Relaxed point defects in Y8Ir24B5 (Pm-3m)

Each is one defect in a periodic cell, named by the atoms that it adds and removes. Nearby atoms may have rearranged, and its site needn't be the most stable one. Unless it was free, the lattice is the bulk crystal's, which may come from another functional.

One Y vacancy (B10Ir48Y15), relaxed in r2SCAN:
73
Lattice="8.2539 8.2539 0 8.2539 0 8.2539 -16.5077 -16.5077 -16.5077" pbc="T T T"
B -16.459 -16.477 -16.459
Ir -12.403 -12.438 -14.363
Ir -8.182 -8.192 -14.33
B -12.39 -16.382 -12.39
Ir -12.39 -14.34 -12.391
Ir -10.435 -12.369 -12.39
Ir -8.24 -10.229 -12.359
Ir -6.262 -8.186 -12.409
B -8.368 -12.362 -12.335
Y -10.288 -14.421 -10.289
Y -10.294 -10.311 -10.294
Y -6.18 -10.258 -10.297
Y -6.174 -6.194 -10.282
Ir -8.213 -12.364 -10.198
Ir -4.099 -8.223 -10.244
B -4.081 -4.108 -8.368
Ir -8.197 -14.373 -8.197
Ir -6.194 -12.439 -8.182
Ir -8.233 -10.363 -8.234
Ir -4.094 -10.227 -8.238
B -8.231 -8.234 -8.231
Ir -6.095 -8.226 -8.238
Ir -2.099 -8.23 -8.24
Ir -4.105 -6.235 -8.241
Ir -1.944 -4.11 -8.213
B -6.174 -12.935 -6.174
Y -2.021 -10.267 -6.177
Y -6.177 -10.219 -6.177
Ir -4.1 -8.235 -6.241
Y -2.038 -6.201 -6.184
Ir 0.072 -4.186 -6.194
Ir -4.1 -4.106 -6.215
Ir -4.116 -10.409 -4.116
B -4.107 -8.347 -4.107
Ir -1.97 -8.242 -4.099
Ir 0.056 -6.281 -4.134
Ir -4.107 -6.201 -4.107
Ir 2.145 -4.184 -4.149
Ir -2.026 -4.103 -4.126
Ir 0.016 -1.973 -4.094
Ir 2.013 0.019 -4.1
B 0.073 -4.126 -4.032
Ir 4.118 -4.116 -2.181
Ir 0.013 -8.236 -2.118
Y -2.03 -6.177 -2.031
Y 2.077 -2.013 -2.021
Ir 4.155 0.011 -1.97
Y 2.07 2.053 -2.038
Ir 0.04 -4.104 -1.945
Ir 0.028 -6.102 0.028
Ir 2.033 -4.106 0.015
Ir 0.031 -2.098 0.031
Ir 4.149 -1.975 0.014
Ir 6.136 0.018 0.012
Ir 6.309 4.15 0.04
Ir 2.178 0.062 0.072
Ir 4.12 1.973 0.056
B 4.222 4.128 0.073
Ir 4.099 0.068 1.992
Ir 8.269 4.148 2.033
Y 2.074 -6.177 2.073
Y 2.073 -2.038 2.073
Y 6.211 -2.005 2.074
Y 6.225 2.06 2.08
Ir 8.27 0.028 2.159
B 4.124 -4.108 4.123
Ir 4.144 -2.009 4.144
Ir 8.267 2.019 4.149
Ir 6.264 0.031 4.155
Ir 10.293 4.148 4.154
Y 6.223 -2.029 6.223
Ir 8.268 0.024 6.155
Ir 12.382 4.151 6.227
